Relaxed structures from a DFT study of the 180° domain wall on (010) in polar orthorhombic (Pca21) Hf0.750Ce0.250O2

They can include metastable forms and reference structures, such as a clean host or a free molecule. Learned potentials proposed many of the starting structures, and made any amorphous part.

The alloy with the wall at one place (14 Ce, 42 Hf and 112 O atoms), relaxed in r2SCAN+rVV10:
168
Lattice="5.1701 5.3085 0 -5.1701 5.3085 0 -0.2323 0.0052 35.8431" pbc="T T T"
O -1.42 6.839 0.139
O 1.132 1.304 0.191
O 1.201 6.636 0.269
O 3.763 6.645 0.288
Hf -0.127 8.171 1.136
Hf -0.058 2.785 1.196
Hf 2.462 5.119 1.165
Ce -2.621 5.177 1.265
O 4.295 4.583 2.079
O 1.823 3.309 2.194
O -0.607 4.594 2.171
O 1.61 8.701 2.345
O -0.876 2.023 2.903
O 1.836 6.004 2.94
O -0.827 7.235 2.868
O -3.317 6.067 3.053
Ce -0.102 0.123 3.898
Hf -0.06 5.518 3.894
Hf 2.486 7.763 3.932
Hf -2.67 7.83 3.954
O -1.386 3.92 4.839
O 1.188 4.096 4.845
O -3.919 3.997 5.034
O -1.423 9.144 4.986
O -1.367 6.552 5.284
O 1.177 6.71 5.292
O 1.21 1.483 5.352
O 3.707 6.594 5.377
Hf -0.15 2.866 6.246
Hf -2.593 5.131 6.259
Hf 2.414 5.136 6.27
Hf -0.045 8.104 6.286
O 1.561 3.483 7.239
O -0.843 4.611 7.266
O 4.066 4.356 7.363
O 1.646 8.798 7.441
O -0.863 1.975 7.934
O -3.26 6.112 7.875
O 1.827 6.027 8.013
O -0.582 7.164 7.985
Ce 0.035 0.106 8.899
Ce -2.497 7.965 8.898
Hf -0.016 5.446 9.042
Hf 2.511 7.758 9.058
O -1.348 4.012 9.925
O 1.279 4.088 10.055
O 1.261 9.121 10.147
O -1.274 9.364 10.218
O 1.265 1.41 10.319
O -1.208 6.608 10.419
O 3.757 6.584 10.39
O 1.274 6.656 10.472
Ce -0.08 2.798 11.476
Hf 2.569 5.147 11.457
Ce -2.694 5.268 11.543
Hf -0.025 8.083 11.48
O -1.937 8.633 12.468
O 0.542 9.827 12.523
O -1.926 3.432 12.593
O 0.792 4.645 12.555
O 0.961 1.76 13.145
O 3.416 6.103 13.121
O 0.785 7.244 13.206
O -1.692 6.082 13.287
Hf -0.006 0.188 14.193
Hf 0.052 5.495 14.227
Hf -2.524 7.795 14.215
Hf 2.56 7.753 14.197
O -1.264 9.392 15.114
O -3.842 3.898 15.152
O 1.322 3.872 15.164
O -1.254 4.079 15.204
O -1.282 1.417 15.546
O 1.334 6.518 15.572
O -3.869 6.561 15.582
O -1.248 6.75 15.618
Hf -0.026 2.831 16.498
Hf -2.611 5.126 16.492
Hf 2.633 5.113 16.514
Hf 0.047 8.173 16.512
O -4.397 4.604 17.536
O -1.659 8.783 17.5
O -1.774 3.462 17.623
O 0.977 4.379 17.596
O 0.462 1.879 18.22
O 3.212 6.027 18.237
O -2.003 6.088 18.15
O 0.765 7.263 18.161
Hf -0.118 0.138 19.212
Ce 2.393 2.6 19.171
Ce -0.144 5.436 19.21
Hf 2.507 7.778 19.249
O 1.15 9.172 20.198
O 3.781 4.174 20.284
O 1.116 3.892 20.433
O -1.504 4.003 20.351
O -1.421 1.431 20.625
O -4.075 6.492 20.636
O 1.234 6.588 20.671
O -1.407 6.719 20.68
Hf -2.82 5.117 21.602
Hf -0.108 8.16 21.607
Hf -0.225 2.787 21.661
Hf 2.494 5.165 21.654
O -1.801 8.794 22.627
O -4.535 4.572 22.654
O -1.874 3.496 22.803
O 0.87 4.34 22.795
O -2.151 6.125 23.195
O 0.341 1.83 23.337
O 3.105 6.068 23.347
O 0.617 7.248 23.269
Ce 2.22 2.618 24.269
Ce -0.34 5.383 24.276
Hf -0.257 0.126 24.388
Hf 2.348 7.775 24.391
O 1.043 9.242 25.305
O 3.571 4.212 25.419
O -1.638 3.989 25.49
O 0.955 3.87 25.594
O 1.085 6.536 25.726
O -1.658 6.614 25.735
O 0.92 1.183 25.822
O 3.585 6.743 25.776
Hf -0.363 2.797 26.82
Hf -2.902 5.125 26.759
Hf 2.257 5.186 26.81
Ce -0.303 8.067 26.82
O 2.981 3.455 27.747
O -2.176 3.361 27.834
O -4.622 4.614 27.911
O 0.459 4.552 27.917
O -2.026 6.03 28.402
O 0.281 1.875 28.5
O 2.995 6.003 28.533
O 0.492 7.191 28.587
Ce 2.202 2.505 29.498
Hf 4.82 5.465 29.522
Hf 2.271 7.819 29.522
Hf -0.344 5.447 29.562
O -1.671 4.083 30.548
O 3.635 4.058 30.529
O 0.84 3.894 30.582
O 0.987 9.173 30.574
O -1.607 1.5 30.846
O 0.917 6.588 30.87
O 0.89 1.172 30.957
O -1.612 6.627 31.037
Hf -0.401 2.8 31.936
Hf -2.978 5.105 31.917
Hf -0.326 8.133 31.893
Ce 2.253 5.215 31.983
O 0.372 4.483 32.918
O 0.315 9.899 32.931
O -2.176 3.397 32.996
O -2.138 8.584 32.958
O 0.551 7.215 33.519
O 0.322 1.966 33.66
O -2.442 6.013 33.693
O 3.038 6.055 33.792
Hf 2.187 2.526 34.63
Ce -0.427 5.456 34.588
Hf -0.311 0.171 34.675
Hf 2.258 7.758 34.73
O 3.534 3.984 35.582
O 0.933 9.282 35.606
O -1.626 3.793 35.724
O 0.992 3.992 35.684

The alloy with the wall at one place (14 Ce, 42 Hf and 112 O atoms), relaxed in r2SCAN+rVV10:
168
Lattice="5.1701 5.3085 0 -5.1701 5.3085 0 -0.2323 0.0052 35.8431" pbc="T T T"
O -1.337 6.836 0.137
O 1.216 1.302 0.189
O 1.284 6.633 0.268
O 3.847 6.642 0.287
Hf -0.043 8.167 1.136
Hf 0.026 2.782 1.196
Hf 2.546 5.117 1.164
Ce -2.537 5.175 1.265
O 4.378 4.577 2.08
O 1.904 3.309 2.196
O -0.525 4.588 2.172
O 1.695 8.697 2.345
O -0.793 2.017 2.899
O 1.921 5.999 2.939
O -0.742 7.229 2.865
O -3.237 6.068 3.048
Ce -0.018 0.121 3.896
Hf 0.029 5.51 3.896
Hf 2.573 7.759 3.931
Hf -2.581 7.828 3.953
O -1.296 3.909 4.842
O 1.279 4.095 4.862
O -3.831 3.999 5.032
O -1.335 9.139 4.992
O 1.297 1.495 5.345
O -1.282 6.539 5.276
O 1.265 6.709 5.289
O 3.795 6.586 5.376
Hf -0.066 2.857 6.253
Hf -2.512 5.128 6.257
Hf 2.507 5.135 6.281
Hf 0.046 8.1 6.288
O 1.599 3.524 7.293
O -0.793 4.591 7.284
O 4.137 4.332 7.38
O 1.729 8.788 7.443
O -3.207 6.12 7.85
O -0.779 1.95 7.93
O 1.923 6.041 8.013
O -0.504 7.136 7.955
Ce -5.047 5.395 8.922
Ce -2.397 7.94 8.887
Hf 0.109 5.421 9.011
Hf 2.629 7.782 9.064
O -1.198 3.906 9.943
O -3.792 3.951 10.115
O 1.403 4.208 10.137
O -1.196 9.192 10.247
O -3.747 6.703 10.321
O -1.072 6.546 10.371
O 3.89 6.53 10.405
O 1.394 6.75 10.466
Ce 0.147 2.716 11.533
Ce -2.458 5.201 11.509
Hf 2.663 5.204 11.501
Hf 0.073 8.1 11.491
O 2.047 3.461 12.531
O -0.669 9.906 12.53
O -0.645 4.518 12.592
O 1.781 8.677 12.598
O -0.873 7.149 13.107
O -0.965 1.846 13.237
O 1.743 6.044 13.183
O -3.588 6.241 13.15
Hf -0.078 0.202 14.205
Hf -0.018 5.499 14.232
Hf -2.605 7.797 14.222
Hf 2.506 7.762 14.218
O -1.378 3.881 15.129
O -3.957 4.11 15.174
O 1.234 4.066 15.162
O -1.351 9.207 15.197
O -1.358 6.548 15.541
O 1.239 1.454 15.595
O 3.822 6.549 15.632
O 1.23 6.718 15.591
Hf -0.102 2.839 16.504
Hf -2.672 5.127 16.506
Hf 2.563 5.13 16.522
Hf -0.002 8.187 16.527
O -3.369 3.358 17.52
O -0.919 4.553 17.453
O 1.586 3.559 17.586
O -0.837 9.851 17.594
O -3.407 5.964 18.212
O 2.048 6.076 18.245
O -0.665 7.219 18.156
O -0.689 2.004 18.299
Ce 0.074 5.37 19.183
Ce -2.562 7.822 19.227
Hf -0.06 0.228 19.264
Hf 2.564 7.815 19.262
O -3.941 3.93 20.185
O -1.396 3.956 20.311
O 3.888 4.138 20.279
O 1.257 3.901 20.417
O -1.333 1.305 20.659
O -3.974 6.62 20.713
O -1.301 6.586 20.718
O 1.335 6.724 20.672
Hf -0.123 2.783 21.643
Hf -2.713 5.111 21.586
Hf -0.008 8.182 21.614
Hf 2.588 5.146 21.659
O -4.49 4.594 22.635
O -1.759 8.761 22.595
O -1.844 3.477 22.759
O 0.905 4.351 22.76
O -2.127 6.094 23.235
O 0.667 7.262 23.289
O 0.361 1.865 23.376
O 3.145 6.036 23.374
Ce 2.286 2.606 24.276
Ce -0.267 5.389 24.276
Hf -0.183 0.132 24.395
Hf 2.426 7.771 24.389
O 1.123 9.248 25.299
O 3.649 4.202 25.413
O -1.559 3.981 25.478
O 1.032 3.876 25.588
O 1.162 6.539 25.729
O -1.579 6.61 25.743
O -1.509 1.427 25.785
O -4.171 6.496 25.831
Hf -0.284 2.798 26.819
Hf -2.822 5.12 26.757
Hf 2.336 5.185 26.807
Ce -0.224 8.069 26.818
O 3.054 3.451 27.742
O -2.102 3.358 27.828
O -4.547 4.616 27.907
O 0.532 4.553 27.911
O -1.953 6.026 28.406
O 0.353 1.878 28.503
O 3.067 5.999 28.534
O 0.565 7.194 28.588
Hf -0.273 0.156 29.522
Ce -2.89 7.812 29.497
Hf 2.349 7.816 29.521
Hf -0.266 5.446 29.562
O -1.592 4.08 30.545
O 3.713 4.056 30.526
O 0.919 3.894 30.58
O 1.066 9.172 30.571
O -1.527 1.498 30.846
O 0.997 6.587 30.868
O -4.201 6.479 30.956
O -1.533 6.624 31.036
Hf -0.321 2.797 31.935
Hf -2.898 5.103 31.916
Hf -0.246 8.131 31.892
Ce 2.333 5.213 31.982
O 0.452 4.481 32.916
O 0.396 9.897 32.929
O -2.096 3.395 32.994
O -2.058 8.582 32.956
O 0.632 7.214 33.518
O 0.404 1.964 33.658
O -2.36 6.011 33.692
O 3.12 6.053 33.79
Ce -0.345 5.453 34.587
Hf -2.901 7.832 34.63
Hf -0.229 0.169 34.675
Hf 2.341 7.755 34.729
O 3.618 3.981 35.581
O 1.017 9.28 35.605
O -1.543 3.79 35.723
O 1.075 3.99 35.683

The alloy with the wall at one place (14 Ce, 42 Hf and 112 O atoms), relaxed in r2SCAN+rVV10:
168
Lattice="5.1701 5.3085 0 -5.1701 5.3085 0 -0.2323 0.0052 35.8431" pbc="T T T"
O -1.278 6.832 0.139
O -3.897 6.611 0.191
O -1.267 1.332 0.29
O 1.342 6.632 0.269
Hf 0.009 8.165 1.139
Hf 0.076 2.779 1.202
Hf 2.595 5.116 1.169
Ce -2.485 5.177 1.271
O 4.422 4.573 2.082
O 1.947 3.309 2.2
O -0.482 4.584 2.177
O 1.737 8.696 2.346
O -0.76 2.018 2.903
O 1.957 5.995 2.943
O -0.709 7.226 2.867
O -3.21 6.067 3.049
Ce 0.008 0.121 3.901
Hf 0.056 5.51 3.902
Hf 2.599 7.757 3.935
Hf -2.557 7.825 3.959
O -1.276 3.909 4.845
O 1.299 4.092 4.864
O -3.811 3.996 5.035
O -1.314 9.138 4.994
O 1.315 1.494 5.349
O -1.265 6.537 5.279
O 1.282 6.709 5.292
O 3.812 6.583 5.38
Hf -0.056 2.854 6.257
Hf -2.502 5.128 6.261
Hf 2.518 5.135 6.285
Hf 0.058 8.096 6.292
O 1.605 3.521 7.292
O -0.787 4.588 7.288
O 4.14 4.328 7.383
O 1.732 8.786 7.447
O -0.781 1.952 7.934
O -3.21 6.114 7.853
O 1.92 6.036 8.016
O -0.506 7.136 7.958
Ce -5.057 5.395 8.925
Ce -2.405 7.937 8.89
Hf 0.099 5.421 9.017
Hf 2.618 7.78 9.068
O -1.216 3.904 9.947
O -3.811 3.949 10.12
O 1.386 4.206 10.141
O -3.764 6.704 10.322
O -1.215 9.191 10.252
O -1.09 6.542 10.373
O 3.872 6.525 10.407
O 1.375 6.751 10.467
Ce 0.119 2.71 11.536
Ce -2.484 5.202 11.513
Hf 2.636 5.206 11.508
Hf 0.045 8.094 11.497
O 2.003 3.468 12.539
O -0.714 9.892 12.54
O -0.689 4.503 12.6
O 1.737 8.684 12.607
O -3.642 6.246 13.142
O -0.926 7.14 13.103
O -1.022 1.833 13.226
O 1.686 6.047 13.179
Hf -0.127 0.201 14.206
Hf -0.068 5.494 14.235
Hf -2.657 7.796 14.223
Hf 2.456 7.756 14.219
O -1.434 3.871 15.135
O -4.015 4.111 15.187
O 1.181 4.068 15.168
O -1.405 9.199 15.212
O -1.417 6.535 15.535
O 1.18 1.46 15.585
O 3.763 6.532 15.627
O 1.17 6.724 15.592
Hf -0.168 2.829 16.514
Hf -2.735 5.131 16.511
Hf 2.497 5.127 16.532
Hf -0.071 8.178 16.531
O -1.012 4.526 17.476
O 1.699 8.683 17.548
O 1.491 3.572 17.603
O 4.226 4.507 17.641
O -0.76 7.191 18.138
O -3.5 5.991 18.188
O 1.962 6.081 18.236
O -0.777 1.965 18.275
Ce 0.004 5.376 19.191
Ce -2.629 7.836 19.226
Hf 2.515 7.824 19.246
Hf -0.106 0.204 19.274
O -3.952 4.095 20.212
O -1.408 3.814 20.283
O -1.292 9.282 20.348
O 1.254 4.061 20.447
O 1.274 6.784 20.649
O 1.142 1.374 20.696
O -1.385 6.584 20.724
O 3.798 6.555 20.657
Hf -2.721 5.125 21.614
Hf -0.002 8.163 21.638
Hf -0.129 2.805 21.66
Hf 2.597 5.174 21.678
O -3.41 3.387 22.642
O -0.987 4.525 22.58
O 1.509 3.606 22.797
O -0.873 9.845 22.757
O -3.468 6.007 23.298
O 2.005 6.13 23.333
O -0.661 7.221 23.296
O -0.744 1.985 23.426
Ce 0.064 5.319 24.263
Ce -2.598 7.812 24.337
Hf -0.082 0.222 24.449
Hf 2.544 7.84 24.392
O -3.922 3.995 25.304
O -1.393 3.936 25.444
O 3.804 4.184 25.432
O 1.233 3.885 25.592
O -1.391 6.479 25.75
O 1.337 6.665 25.745
O -1.353 1.322 25.826
O -3.994 6.612 25.88
Hf -2.67 5.099 26.748
Hf -0.127 2.805 26.811
Hf 2.486 5.19 26.816
Ce -0.087 8.081 26.835
O 3.17 3.449 27.745
O -2.002 3.345 27.805
O -4.437 4.641 27.905
O 0.627 4.569 27.89
O -1.855 6.021 28.421
O 0.427 1.901 28.535
O 3.156 5.989 28.567
O 0.667 7.202 28.603
Hf -0.168 0.158 29.53
Ce -2.787 7.804 29.502
Hf 2.461 7.818 29.525
Hf -0.162 5.447 29.565
O -1.492 4.076 30.541
O -1.357 9.359 30.528
O 1.019 3.898 30.575
O 1.165 9.174 30.573
O -1.429 1.496 30.86
O 1.097 6.593 30.873
O -4.1 6.482 30.965
O -1.433 6.617 31.041
Hf -0.226 2.801 31.936
Hf -2.806 5.098 31.919
Hf -0.153 8.132 31.894
Ce 2.426 5.209 31.982
O 0.539 4.485 32.916
O 0.477 9.899 32.93
O -2.01 3.396 32.996
O -1.977 8.577 32.957
O 0.704 7.214 33.525
O 0.476 1.963 33.661
O -2.289 6.012 33.693
O 3.19 6.053 33.795
Ce -0.28 5.449 34.587
Hf -2.834 7.833 34.63
Hf -0.163 0.166 34.676
Hf 2.405 7.755 34.732
O -1.494 9.289 35.583
O 1.075 9.278 35.609
O -1.485 3.792 35.726
O 1.133 3.987 35.686
